Relaxed structures: Fm-3m KF(100) on Fm-3m LiBr(100)

1 cell of KF(100) on 1 of LiBr(100), with [01-1] along [011]; the film is strained by +3.1% and +3.1% in the plane and −0.9% along its normal. The learned potential PET-MAD placed the film on the substrate, for up to three pairs of terminations. DFT then relaxed up to 6 Å on each side of the interface, with the rest of the substrate held and the rest of the film rigid, and the same atoms of each slab alone.

The interface (7 Br, 7 F, 7 K and 7 Li atoms), relaxed in r2SCAN+rVV10:
28
Lattice="3.8478 0 0 0 3.8478 0 0 0 50.4" pbc="T T F"
Br 1.925 1.92 7.648
Li 0.002 0.001 7.883
Li 1.936 1.931 10.362
Br 0.002 3.845 10.446
Li 0 0 13.129
Br 1.924 1.924 13.129
Br 0 0 15.849
Li 1.924 1.924 15.849
Li 0 0 18.57
Br 1.924 1.924 18.57
Br 3.844 0.002 21.287
Li 1.923 1.939 21.27
Br 1.918 1.929 23.975
Li 3.831 0.013 24.091
F 3.821 0.025 26.952
K 1.897 1.951 27.074
K 3.822 0.015 29.638
F 1.893 1.943 29.666
F 3.808 0.025 32.272
K 1.884 1.949 32.272
K 3.808 0.025 34.885
F 1.884 1.949 34.885
F 3.808 0.025 37.499
K 1.884 1.949 37.499
K 3.818 0.033 40.117
F 1.882 1.951 40.13
F 3.808 0.023 42.714
K 1.884 1.948 42.734

The strained slab of Fm-3m KF(100) alone (7 F and 7 K atoms), relaxed in r2SCAN+rVV10:
14
Lattice="3.8478 0 0 0 3.8478 0 0 0 28.8" pbc="T T F"
F 3.804 0.027 6.57
K 1.88 1.951 6.552
K 3.804 0.027 9.172
F 1.879 1.952 9.162
F 3.804 0.027 11.786
K 1.88 1.951 11.786
K 3.804 0.027 14.399
F 1.88 1.951 14.399
F 3.804 0.027 17.013
K 1.88 1.951 17.013
K 3.814 0.035 19.632
F 1.879 1.953 19.644
F 3.804 0.025 22.229
K 1.88 1.951 22.248
